Relaxed crystal structures

MgNi4O8 (Imm2), relaxed in r2SCAN+U:
{"group": "Imm2", "cell": {"a": 5.613, "b": 5.618, "c": 8.356}, "sites": [["Mg", "2a", 0, 0, 0], ["Ni", "4c", 0.2469, 0, 0.3892], ["Ni", "4d", 0, 0.2461, 0.6363], ["O", "4c", 0.2165, 0, 0.6376], ["O", "4c", 0.2777, 0, 0.14], ["O", "4d", 0, 0.2216, 0.4165], ["O", "4d", 0, 0.2782, 0.8623]]}
